Relaxed point defects in BiInRb2S4 (P2/c)

Each is one defect in a periodic cell, named by the atoms that it adds and removes. Nearby atoms may have rearranged, and its site needn't be the most stable one. Unless it was free, the lattice is the bulk crystal's, which may come from another functional.

Rb in place of one In atom (Bi6In5Rb13S24, charge -2), relaxed in r2SCAN+rVV10:
48
Lattice="-2.0217 -8.096 6.6421 7.9731 -8.096 -0.0311 5.9514 8.096 6.611" pbc="T T T"
Bi 7.487 -7.015 1.624
Rb 3.579 -4.935 1.592
Rb 3.523 -0.998 1.621
S 0.503 -4.955 3.143
S 0.643 -1.15 3.072
S 5.33 -6.938 3.39
S 8.588 -5.312 3.46
S 5.281 1.103 3.521
S 5.258 -3.124 3.684
Rb 2.449 -6.88 4.817
In 6.459 -13.136 4.913
Bi 6.453 -9.172 4.93
Rb 10.399 -3.099 4.913
In 6.453 -5.063 4.983
Rb 2.473 -3.054 4.961
Bi 6.476 -1.08 4.98
In 6.465 3.051 4.96
Rb 2.49 0.809 5.103
S 7.687 -11.231 6.23
S -0.336 -6.988 6.414
S 4.385 -13.32 6.461
S 4.178 -8.871 6.529
S 7.552 -7.04 6.507
S 7.613 1.189 6.481
S 7.498 4.992 6.505
S 7.52 -3.134 6.576
S 12.285 -1.175 6.726
S 4.4 3.1 6.673
S 4.411 -4.978 6.759
S 4.302 -1.173 6.895
Rb 9.443 -0.982 8.229
In 5.441 5.046 8.239
Rb 5.45 -11.135 8.268
Rb 9.371 -9.172 8.299
Bi 5.413 -7.09 8.283
Rb 9.416 -5.079 8.271
Rb 1.398 -5.043 8.313
In 5.449 -3.087 8.298
Bi 5.455 1.041 8.251
S 6.601 -1.111 9.759
S 6.466 -4.943 9.876
S 11.35 -3.113 9.929
S 6.659 -8.959 10
S 11.284 -7.019 10.019
S 3.391 -3.14 10.037
Rb 8.424 -7.064 11.593
Rb 8.471 -3.037 11.59
Bi 4.43 -1.043 11.587

Bi in place of one S atom (Bi7In6Rb12S23, charge -1), loosely relaxed in r2SCAN+rVV10:
48
Lattice="-2.0217 -8.096 6.6421 7.9731 -8.096 -0.0311 5.9514 8.096 6.611" pbc="T T T"
Bi 7.5 -7.021 1.605
Rb 3.46 -5.066 1.626
Rb 3.478 -0.961 1.622
S 8.525 -4.966 3.092
S 0.629 -1.108 3.133
S 0.517 -4.977 3.253
S 5.361 -3.099 3.266
S 5.232 1.286 3.382
S 5.349 -6.909 3.485
Rb 10.642 -3.078 4.755
In 6.448 -13.123 4.933
In 6.41 -5.051 4.91
Rb 2.492 -3.033 4.937
Bi 6.397 -1.049 4.914
Rb 2.424 1.076 4.939
Bi 6.466 -9.139 4.981
Rb 2.473 -7.059 4.979
In 6.457 3.019 4.969
S 7.548 1.072 6.444
S 7.455 -11.191 6.495
S 7.581 -7.105 6.461
S -0.373 -6.939 6.472
Bi 7.707 -3.12 6.583
S 7.506 4.941 6.557
S 4.402 -13.086 6.656
S 4.302 -5.021 6.692
S 4.423 3.114 6.697
S 4.288 -9.232 6.751
S 12.291 -1.157 6.778
S 4.216 -1.046 6.798
Rb 1.442 -4.929 8.218
In 5.396 -11.148 8.258
Rb 9.394 -9.147 8.285
Bi 5.372 -7.02 8.277
In 5.408 -3.081 8.295
Bi 5.442 0.997 8.275
In 5.447 5.017 8.277
Rb 9.542 -5.292 8.367
Rb 9.543 -0.877 8.415
S 6.526 -9.226 9.744
S 6.602 -1.038 9.842
S 6.463 -5.081 9.931
S 11.375 -3.165 9.957
S 3.495 -3.085 10.005
S 11.297 -7.064 10.167
Rb 8.412 -3.091 11.526
Rb 8.386 -7.184 11.628
Bi 4.489 -1.053 11.638

Bi in place of one Rb atom (Bi7In6Rb11S24, charge +2), relaxed in r2SCAN+rVV10:
48
Lattice="-2.0217 -8.096 6.6421 7.9731 -8.096 -0.0311 5.9514 8.096 6.611" pbc="T T T"
Bi 7.502 -7.137 1.601
Rb 3.495 -5.123 1.606
Rb 3.575 -1.122 1.668
S 8.895 -4.94 2.983
S 0.673 -1.113 3.11
S 0.536 -4.997 3.263
S 5.57 -3.324 3.375
S 5.225 1.2 3.398
S 5.424 -7.028 3.511
In 6.42 -13.111 4.829
Bi 6.505 -9.045 4.904
Rb 2.564 -3.033 4.873
In 6.405 3.033 4.95
Rb 2.541 -7.121 4.958
Rb 10.43 -2.994 5.024
Bi 6.431 -1.052 4.962
Rb 2.476 1.029 5.014
In 6.219 -5.013 5.204
S 7.544 -6.854 6.399
S 7.56 1.063 6.372
S 7.426 -3.088 6.532
S 7.487 4.927 6.511
S 7.674 -11.323 6.564
S -0.217 -6.92 6.557
S 4.54 -13.07 6.673
S 4.423 3.134 6.719
S 4.39 -9.258 6.759
S 4.245 -4.952 6.809
S 4.312 -1.124 6.813
S 12.341 -1.064 6.795
Bi 0.884 -5.059 8.056
In 5.473 -11.133 8.238
Rb 9.42 -9.042 8.241
Bi 5.376 -7.037 8.338
Rb 9.425 -4.999 8.285
In 5.404 -3.034 8.305
Rb 9.424 -1.017 8.25
Bi 5.444 1.039 8.264
In 5.498 5.002 8.277
S 6.548 -9.221 9.74
S 6.568 -1.141 9.761
S 6.4 -4.961 9.852
S 3.326 -3.069 10.035
S 11.436 -3.054 9.983
S 11.308 -6.984 10.099
Rb 8.422 -7.069 11.55
Bi 4.434 -1.167 11.54
Rb 8.444 -3.097 11.568

Bi in place of one Rb atom (Bi7In6Rb11S24, charge +1, atomic moments summing to 0.7 μB), relaxed in r2SCAN+rVV10:
48
Lattice="-2.0217 -8.096 6.6421 7.9731 -8.096 -0.0311 5.9514 8.096 6.611" pbc="T T T"
Bi 7.45 -7.084 1.613
Rb 3.504 -5 1.608
Rb 3.521 -1.042 1.695
S 8.834 -4.897 2.941
S 0.63 -1.122 3.132
S 0.533 -4.98 3.227
S 5.394 -6.895 3.43
S 5.563 -3.218 3.408
S 5.349 1.114 3.503
In 6.435 -13.082 4.866
Bi 6.465 -9.146 4.923
Rb 2.538 -7.08 4.923
Rb 2.483 -3.067 4.978
Rb 10.438 -3.025 5.007
Bi 6.483 -1.051 4.975
Rb 2.479 1.023 4.97
In 6.467 3.026 4.984
In 6.221 -5.041 5.16
S 7.508 -11.168 6.446
S 7.545 -6.927 6.374
S 7.618 1.1 6.439
S -0.255 -6.838 6.477
S 7.456 -3.162 6.548
S 7.491 4.966 6.516
S 4.477 -13.075 6.672
S 4.436 3.125 6.703
S 4.321 -9.223 6.793
S 4.272 -4.98 6.82
S 4.343 -1.131 6.794
S 12.326 -1.07 6.785
In 5.481 -11.115 8.204
Rb 9.437 -9.162 8.214
Bi 0.979 -5.285 8.214
Bi 5.425 -7.064 8.338
Rb 9.426 -5.077 8.262
In 5.432 -3.054 8.288
Rb 9.43 -1.008 8.253
Bi 5.459 1.047 8.264
In 5.481 5.016 8.272
S 6.596 -9.207 9.745
S 6.573 -1.144 9.757
S 6.437 -4.964 9.864
S 11.381 -3.104 9.934
S 3.364 -3.101 10.049
S 11.309 -6.995 10.083
Bi 4.425 -1.151 11.536
Rb 8.44 -7.071 11.562
Rb 8.44 -3.078 11.57

In in place of one S atom (Bi6In7Rb12S23, charge +1), loosely relaxed in r2SCAN+rVV10:
48
Lattice="-2.0217 -8.096 6.6421 7.9731 -8.096 -0.0311 5.9514 8.096 6.611" pbc="T T T"
Bi 7.54 -7.074 1.438
Rb 3.423 -5.096 1.495
Rb 3.471 -0.822 1.467
S 8.618 -4.952 2.857
S 5.324 -2.906 2.893
S 0.708 -1.038 3.07
S 5.309 -7.01 3.238
S 0.523 -4.936 3.216
S 5.261 0.991 3.653
In 6.387 -4.881 4.027
In 6.516 -13.06 4.911
Bi 6.573 -9.011 4.925
Rb 2.548 -6.979 4.903
Rb 2.608 -3.062 4.88
Bi 6.35 -1.039 4.897
Rb 10.348 -3.182 4.986
Rb 2.364 1.027 5.093
In 6.44 3.051 5.114
S 7.597 -11.11 6.423
S -0.342 -6.916 6.36
S 7.528 0.967 6.434
S 4.485 -13.028 6.569
In 6.775 -4.285 6.592
S 7.468 5.006 6.591
S 4.425 -9.074 6.669
S 12.243 -1.174 6.741
S 7.664 -6.829 6.832
S 4.39 3.111 6.774
S 4.278 -5.063 6.927
S 4.298 -1.153 6.88
In 5.523 -11.032 8.026
Rb 9.367 -1.105 8.233
Rb 1.489 -5.039 8.3
Bi 5.407 1.029 8.319
In 5.477 5.078 8.302
Rb 9.439 -9.159 8.36
Bi 5.445 -7.054 8.396
Rb 9.546 -4.923 8.573
In 5.404 -2.957 8.637
S 6.54 -9.301 9.813
S 6.605 -1.04 9.893
S 11.29 -6.98 10.121
S 6.41 -5.041 10.121
S 11.463 -2.924 10.054
S 3.353 -3.153 10.158
Rb 8.416 -7.155 11.602
Rb 8.415 -2.987 11.684
Bi 4.41 -1.035 11.657

In in place of one S atom (Bi6In7Rb12S23, charge +3), loosely relaxed in r2SCAN+rVV10:
48
Lattice="-2.0217 -8.096 6.6421 7.9731 -8.096 -0.0311 5.9514 8.096 6.611" pbc="T T T"
Bi 7.488 -7.143 1.537
Rb 3.512 -4.983 1.681
Rb 3.532 -1.039 1.696
S 0.621 -1.161 3.131
S 5.198 -7.282 3.232
S 8.561 -5.054 3.153
S 0.507 -5.017 3.253
S 5.394 1.247 3.419
S 5.605 -3.21 3.516
In 6.412 -5.564 4.469
Bi 6.669 -0.586 4.699
Bi 6.467 -9.302 4.912
Rb 2.481 -3.075 4.93
In 6.441 -13.129 4.975
Rb 2.501 -7.102 5.007
Rb 2.553 0.94 4.961
Rb 10.254 -3.078 5.053
In 6.413 3.19 5.072
S 7.639 -6.927 6.311
In 6.502 -3.193 6.262
S 4.591 -5.04 6.423
S 7.636 1.232 6.367
S 7.513 -11.238 6.529
S -0.37 -6.988 6.487
S 7.466 5.029 6.582
S 4.441 -13.082 6.71
S 12.231 -1.129 6.77
S 4.38 3.118 6.751
S 4.384 -9.215 6.866
S 4.508 -1.422 6.906
Bi 5.557 -6.972 8.064
Rb 9.296 -1.147 8.145
Rb 9.5 -9.101 8.195
Rb 1.542 -5.018 8.185
In 5.489 -11.207 8.262
Rb 9.379 -4.992 8.264
In 5.436 5.024 8.3
Bi 5.437 1.119 8.36
In 5.188 -2.769 8.951
S 6.669 -9.103 9.711
S 6.379 -4.798 9.801
S 6.609 -0.984 9.933
S 11.372 -3.147 9.994
S 11.296 -6.952 10.06
S 3.145 -3.096 10.249
Rb 8.477 -6.982 11.548
Rb 8.439 -3.036 11.649
Bi 4.377 -0.942 11.769

In in place of one S atom (Bi6In7Rb12S23, charge -1), loosely relaxed in r2SCAN+rVV10:
48
Lattice="-2.0217 -8.096 6.6421 7.9731 -8.096 -0.0311 5.9514 8.096 6.611" pbc="T T T"
Bi 7.493 -7.056 1.539
Rb 3.498 -0.907 1.64
Rb 3.472 -4.989 1.662
S 8.66 -5.046 2.95
S 0.608 -1.127 3.108
S 0.481 -4.952 3.254
S 5.473 -3.048 3.276
S 5.236 1.443 3.273
S 5.32 -6.996 3.371
In 6.695 -5.345 4.769
Bi 6.503 -0.958 4.805
In 6.407 -13.126 4.9
Bi 6.449 -9.186 4.931
Rb 10.38 -3.148 4.902
Rb 2.567 -3.016 4.899
Rb 2.513 1.012 4.87
Rb 2.522 -6.977 4.995
In 6.402 3.026 5.042
S 7.436 -11.193 6.43
S 7.689 -7.256 6.422
S -0.375 -6.924 6.447
In 6.974 -3.228 6.456
S 7.541 1.134 6.508
S 7.442 4.984 6.589
S 4.402 -13.069 6.666
S 4.401 -4.971 6.666
S 4.344 -1.047 6.715
S 4.348 3.083 6.733
S 4.313 -9.154 6.772
S 12.193 -1.199 6.785
Rb 1.509 -4.826 8.087
In 5.452 -11.112 8.246
Rb 9.515 -9.2 8.238
Bi 5.372 -6.935 8.235
Rb 9.321 -5.151 8.276
Rb 9.342 -1.02 8.304
Bi 5.403 0.987 8.265
In 5.398 5.005 8.3
In 5.554 -3.047 8.763
S 6.657 -9.229 9.68
S 11.287 -3.173 9.93
S 6.601 -0.938 10.02
S 11.21 -7.009 10.111
S 6.497 -5.118 10.117
S 3.418 -3.075 10.132
Rb 8.406 -3.038 11.649
Rb 8.395 -7.192 11.671
Bi 4.398 -1.001 11.706

In in place of one S atom (Bi6In7Rb12S23, charge -3), loosely relaxed in r2SCAN+rVV10:
48
Lattice="-2.0217 -8.096 6.6421 7.9731 -8.096 -0.0311 5.9514 8.096 6.611" pbc="T T T"
Bi 7.507 -6.979 1.6
Rb 3.454 -5.094 1.608
Rb 3.475 -0.863 1.605
S 8.581 -4.93 2.961
S 0.641 -1.073 3.136
S 0.526 -4.94 3.249
S 5.286 -3.051 3.154
S 5.113 1.423 3.365
S 5.362 -6.885 3.463
Rb 10.643 -3.109 4.739
In 6.45 -13.109 4.911
Rb 2.49 -7.024 4.936
Rb 2.529 -3.002 4.928
Bi 6.451 -9.097 4.993
In 6.4 -4.979 4.985
Bi 6.407 -1.15 4.955
Rb 2.338 1.174 4.95
In 6.438 2.988 4.976
S 7.428 -11.164 6.452
S -0.36 -6.881 6.451
S 7.515 1.045 6.473
S 4.371 -13.093 6.62
S 7.572 -7.257 6.58
In 7.757 -3.122 6.578
S 7.532 4.947 6.572
S 4.253 -9.24 6.695
S 4.183 -5.107 6.709
S 4.425 3.132 6.718
S 12.311 -1.176 6.779
S 4.107 -0.916 6.764
In 5.355 -11.125 8.236
Rb 1.43 -4.818 8.169
In 5.479 -3.117 8.203
Bi 5.28 -7.013 8.339
Bi 5.413 0.963 8.26
In 5.447 5.025 8.285
Rb 9.391 -9.218 8.352
Rb 9.485 -5.331 8.365
Rb 9.54 -0.912 8.403
S 6.506 -9.266 9.742
S 11.361 -3.187 9.941
S 6.647 -0.929 9.904
S 6.491 -5.24 10.024
S 3.57 -3.073 10.028
S 11.269 -7.079 10.186
Rb 8.383 -3.109 11.463
Bi 4.523 -1.057 11.623
Rb 8.366 -7.29 11.672

In in place of one S atom (Bi6In7Rb12S23, charge +2, atomic moments summing to 0.6 μB), relaxed in r2SCAN+rVV10:
48
Lattice="-2.0217 -8.096 6.6421 7.9731 -8.096 -0.0311 5.9514 8.096 6.611" pbc="T T T"
Bi 7.533 -7.098 1.455
Rb 3.441 -5.073 1.527
Rb 3.48 -0.891 1.513
S 8.602 -4.936 2.944
S 5.371 -2.941 3.021
S 0.69 -1.056 3.075
S 0.529 -4.955 3.235
S 5.276 -7.057 3.266
S 5.304 0.997 3.629
In 6.351 -4.98 4.052
In 6.513 -13.076 4.929
Bi 6.568 -9.071 4.923
Rb 2.521 -7.003 4.935
Rb 2.568 -3.032 4.869
Bi 6.41 -0.993 4.917
Rb 10.274 -3.117 5.066
Rb 2.402 1.032 5.06
In 6.445 3.064 5.091
S 7.586 -11.139 6.446
S -0.348 -6.958 6.394
S 7.57 1.04 6.398
S 4.481 -13.029 6.593
S 7.482 4.989 6.57
S 4.411 -9.094 6.702
S 7.662 -6.853 6.742
In 6.984 -4.286 6.654
S 12.263 -1.131 6.748
S 4.402 3.123 6.772
S 4.405 -4.87 6.901
S 4.302 -1.153 6.876
In 5.521 -11.062 8.059
Rb 9.357 -1.11 8.203
Rb 9.424 -9.142 8.346
Rb 1.498 -5.071 8.274
Bi 5.433 1.051 8.323
In 5.484 5.059 8.292
Bi 5.47 -7.066 8.35
Rb 9.642 -5.002 8.55
In 5.074 -2.94 8.62
S 6.541 -9.23 9.782
S 6.546 -1.144 9.78
S 6.387 -4.898 9.926
S 11.466 -2.956 10.046
S 11.333 -7 10.131
S 3.197 -3.161 10.249
Rb 8.426 -7.068 11.554
Rb 8.426 -2.986 11.64
Bi 4.418 -1.03 11.675

In in place of one S atom (Bi6In7Rb12S23, charge -2, atomic moments summing to 0.6 μB), loosely relaxed in r2SCAN+rVV10:
48
Lattice="-2.0217 -8.096 6.6421 7.9731 -8.096 -0.0311 5.9514 8.096 6.611" pbc="T T T"
Bi 7.494 -7.005 1.595
Rb 3.468 -5.023 1.647
Rb 3.476 -0.892 1.614
S 8.582 -4.972 2.99
S 0.631 -1.099 3.133
S 0.505 -4.941 3.25
S 5.366 -3.016 3.23
S 5.33 -6.928 3.444
S 5.182 1.369 3.367
Rb 10.572 -3.11 4.782
In 6.432 -13.113 4.907
In 6.434 -5.118 4.945
Rb 2.543 -3.021 4.937
Bi 6.457 -1.02 4.877
Rb 2.397 1.109 4.928
Bi 6.456 -9.139 4.971
Rb 2.475 -7.041 4.953
In 6.433 3.022 5.003
S -0.387 -6.914 6.446
S 7.439 -11.183 6.453
S 7.606 -7.238 6.522
In 7.528 -3.112 6.513
S 7.547 1.114 6.484
S 4.386 -13.084 6.647
S 7.497 4.974 6.57
S 4.282 -9.226 6.733
S 4.222 -5.103 6.711
S 4.23 -0.963 6.715
S 4.395 3.118 6.722
S 12.262 -1.174 6.784
Rb 1.433 -4.872 8.174
In 5.403 -11.132 8.253
Rb 9.459 -9.207 8.278
Bi 5.334 -7.014 8.281
Rb 9.428 -5.236 8.325
Bi 5.42 0.975 8.256
In 5.426 5.027 8.287
In 5.487 -3.152 8.385
Rb 9.472 -0.925 8.377
S 6.586 -9.24 9.705
S 11.333 -3.17 9.943
S 6.608 -0.962 9.921
S 6.482 -5.183 10.035
S 3.507 -3.092 10.043
S 11.251 -7.041 10.132
Rb 8.385 -3.084 11.536
Bi 4.472 -1.037 11.639
Rb 8.391 -7.231 11.659

In in place of one Rb atom (Bi6In7Rb11S24, charge +2), loosely relaxed in r2SCAN+rVV10:
48
Lattice="-2.0217 -8.096 6.6421 7.9731 -8.096 -0.0311 5.9514 8.096 6.611" pbc="T T T"
Bi 7.475 -7.16 1.609
Rb 3.47 -5.188 1.597
Rb 3.571 -1.156 1.673
S 8.706 -5.034 3.147
S 0.674 -1.123 3.119
S 0.546 -5.015 3.249
S 5.518 -3.348 3.342
S 5.407 -7.124 3.565
Bi 6.505 -9.134 4.95
Rb 2.504 -3.073 4.929
Rb 10.46 -3.019 4.91
Bi 6.427 -1.147 4.915
In 6.516 -13.16 4.952
Rb 2.514 -7.101 5.046
In 6.362 3.209 4.95
In 6.331 -5.052 5.068
Rb 2.409 0.995 5.095
S 7.448 1.114 6.215
S 7.454 -2.99 6.447
S 7.5 4.959 6.535
S -0.241 -6.95 6.618
S 7.452 -6.838 6.56
S 4.522 -13.084 6.683
S 4.371 -4.913 6.701
S 4.398 3.155 6.705
S 7.792 -11.48 6.769
S 4.407 -9.302 6.754
S 4.296 -1.13 6.809
S 12.323 -1.112 6.768
Bi 5.273 -6.965 8.237
Rb 9.438 -0.987 8.231
Bi 5.431 1.051 8.25
In 5.508 -11.201 8.276
Rb 9.404 -9.05 8.266
In 0.713 -5.29 8.277
Rb 9.427 -4.932 8.301
In 5.37 -2.993 8.3
In 5.502 5.013 8.292
S 2.607 -6.361 9.516
S 6.506 -9.221 9.735
S 6.594 -1.115 9.729
S 6.315 -4.946 9.825
S 11.319 -6.952 10.108
S 11.472 -3.073 10.058
S 3.354 -2.962 10.051
Rb 8.397 -7.075 11.511
Rb 8.425 -3.105 11.569
Bi 4.455 -1.087 11.559

In in place of one Rb atom (Bi6In7Rb11S24, charge +1, atomic moments summing to 0.6 μB), relaxed in r2SCAN+rVV10:
48
Lattice="-2.0217 -8.096 6.6421 7.9731 -8.096 -0.0311 5.9514 8.096 6.611" pbc="T T T"
Bi 7.438 -7.119 1.596
Rb 3.465 -5.088 1.643
Rb 3.515 -1.03 1.666
S 8.632 -4.971 3.075
S 0.629 -1.118 3.124
S 0.507 -4.984 3.261
S 5.47 -3.223 3.383
S 5.273 1.184 3.415
S 5.366 -7.012 3.52
In 6.404 -13.119 4.878
Bi 6.468 -9.08 4.926
Rb 10.451 -3.065 4.919
Bi 6.435 -1.023 4.943
In 6.422 3.045 4.945
Rb 2.489 -7.057 5.024
Rb 2.48 -3.062 4.984
Rb 2.477 1.044 4.952
In 6.337 -5.008 5.102
S 7.574 -6.913 6.401
S 7.567 1.092 6.394
S -0.318 -6.903 6.544
S 7.473 -3.085 6.511
S 7.479 4.943 6.523
S 7.55 -11.291 6.574
S 4.446 -13.079 6.679
S 4.413 3.121 6.707
S 4.337 -9.231 6.773
S 4.349 -4.95 6.762
S 4.315 -1.106 6.796
S 12.298 -1.125 6.763
In 0.63 -5.056 8.089
Rb 9.429 -9.12 8.242
In 5.403 -11.133 8.259
Bi 5.402 -7.025 8.306
Rb 9.424 -5.017 8.266
In 5.432 -3.04 8.274
Rb 9.418 -1.015 8.25
Bi 5.437 1.044 8.267
In 5.46 5.007 8.275
S 6.55 -9.224 9.735
S 6.573 -1.132 9.757
S 6.433 -4.964 9.85
S 3.382 -3.084 10.027
S 11.394 -3.077 9.984
S 11.285 -6.987 10.089
Bi 4.428 -1.15 11.55
Rb 8.408 -7.092 11.552
Rb 8.422 -3.075 11.574

In in place of one Bi atom (Bi5In7Rb12S24, charge -2), relaxed in r2SCAN+rVV10:
48
Lattice="-2.0217 -8.096 6.6421 7.9731 -8.096 -0.0311 5.9514 8.096 6.611" pbc="T T T"
In 7.46 -7.044 1.623
Rb 3.532 -5.046 1.643
Rb 3.432 -0.994 1.634
S 0.494 -4.997 3.204
S 0.673 -1.274 3.231
S 8.473 -4.846 3.279
S 5.392 -3.079 3.376
S 5.328 1.114 3.454
S 5.25 -6.968 3.593
Bi 6.488 -9.116 4.891
In 6.462 -5.047 4.911
Rb 10.456 -3.075 4.905
Bi 6.452 -1.063 4.942
Rb 2.423 1.009 4.884
In 6.456 3.072 4.943
In 6.44 -13.118 4.989
Rb 2.468 -7.1 4.967
Rb 2.476 -3.165 5.011
S -0.327 -6.973 6.318
S 7.621 -6.985 6.44
S 7.586 1.128 6.444
S 7.511 -11.208 6.544
S 7.48 -3.112 6.53
S 7.508 4.971 6.516
S 4.381 -12.928 6.592
S 4.446 -4.984 6.712
S 12.281 -1.266 6.675
S 4.282 -1.107 6.747
S 4.412 3.082 6.661
S 4.322 -9.192 6.837
In 5.441 -11.198 8.249
Rb 9.433 -5.019 8.25
Rb 9.487 -0.985 8.238
Rb 9.435 -9.126 8.259
Bi 5.466 -7.066 8.265
Rb 1.39 -5.086 8.296
In 5.448 -3.067 8.277
Bi 5.435 1.041 8.264
In 5.456 5.049 8.267
S 6.582 -1.109 9.706
S 6.591 -9.18 9.77
S 6.5 -4.994 9.891
S 3.412 -3.151 9.987
S 11.382 -3.107 9.96
S 11.242 -6.983 10.065
Rb 8.412 -2.964 11.534
Bi 4.41 -1.006 11.644
Rb 8.464 -7.074 11.656

One Rb vacancy (Bi12In12Rb23S48, charge -1), relaxed in r2SCAN+rVV10:
95
Lattice="9.9949 8.096 -6.6732 9.9949 -8.096 -6.6732 -13.9245 0 -6.5798" pbc="T T T"
Bi 5.53 1.061 -18.272
S 6.677 -1.114 -16.8
S 3.518 -3.119 -16.514
S 3.38 1.105 -16.412
Rb 8.555 1.079 -15.09
Bi 12.533 -1.01 -15.004
In 4.528 3.065 -14.969
Bi 4.548 -1.032 -14.946
Rb 0.547 0.978 -14.901
Rb 0.55 5.059 -14.91
Rb 0.493 -3.149 -14.777
S 5.695 1.132 -13.485
S 13.66 1.118 -13.486
S -2.352 -6.945 -13.422
S 5.615 -3.086 -13.361
S -2.305 1.105 -13.408
S -2.461 -3.148 -13.306
S -2.402 4.998 -13.309
S 2.589 -4.975 -13.197
S 2.524 3.121 -13.216
S 10.508 3.099 -13.23
S 2.42 -1.126 -13.104
S 10.392 -1.098 -13.15
Rb 7.536 -5.034 -11.657
In 11.515 -3.062 -11.667
Rb 7.545 -0.967 -11.654
Rb 7.543 3.067 -11.657
In -4.475 -3.075 -11.589
In 3.58 -3.072 -11.63
Rb -0.447 -1.148 -11.612
Rb 15.484 -1.017 -11.65
Bi -4.447 1.031 -11.576
Bi 3.549 1.032 -11.64
Bi 11.513 1.034 -11.638
Rb -0.45 3.063 -11.607
In -4.449 5.04 -11.589
In 3.551 5.043 -11.627
Rb -0.451 7.254 -11.605
S 4.687 -1.113 -10.152
S 12.641 -1.158 -10.142
S -3.316 -1.129 -10.115
S 4.563 3.111 -10.052
S 4.69 6.962 -10.143
S -3.488 -4.978 -10.021
S 4.616 -4.987 -10.028
S -3.423 3.118 -10.001
S 12.537 3.117 -10.047
S -6.511 -3.087 -9.857
S 1.567 -3.146 -9.913
S 9.473 -3.112 -9.931
S 1.503 4.998 -9.908
S 9.483 4.979 -9.916
S 1.45 -6.942 -9.795
S 1.404 1.106 -9.809
S 9.38 1.133 -9.805
S -6.596 1.132 -9.731
Rb -1.386 -3.157 -8.448
Rb 6.513 -7.123 -8.319
In 2.552 -5.036 -8.312
In 10.474 -5.038 -8.325
Rb 6.513 -3.047 -8.319
Bi 2.529 -1.069 -8.33
Bi 10.497 -1.072 -8.308
Bi -5.447 -1.032 -8.273
Rb -1.447 0.977 -8.315
Rb 6.513 1.005 -8.318
In 2.527 3.068 -8.32
In 10.499 3.068 -8.318
Rb 6.514 5.015 -8.32
Rb -1.448 5.058 -8.311
In -5.429 3.067 -8.25
Rb -9.455 1.086 -8.125
S -4.283 1.107 -6.805
S 3.647 1.135 -6.832
S -4.419 -3.121 -6.705
S 3.554 -3.111 -6.707
S 3.543 4.981 -6.724
S 8.41 -4.989 -6.609
S 0.488 3.118 -6.591
S 8.462 3.11 -6.586
S 0.385 -1.16 -6.497
S 8.341 -1.115 -6.485
S 8.34 6.96 -6.495
S -7.575 -1.113 -6.419
Rb 5.49 -5.034 -4.98
In 1.512 -3.062 -4.97
Rb -2.458 -1.019 -4.991
Rb 5.482 -0.966 -4.984
Bi 1.514 1.034 -5.001
Rb 5.482 3.069 -4.98
Bi -6.429 1.063 -4.943
S 2.637 -1.097 -3.489
S 2.517 3.098 -3.407
S -0.634 1.117 -3.152
Bi 0.492 -1.013 -1.637
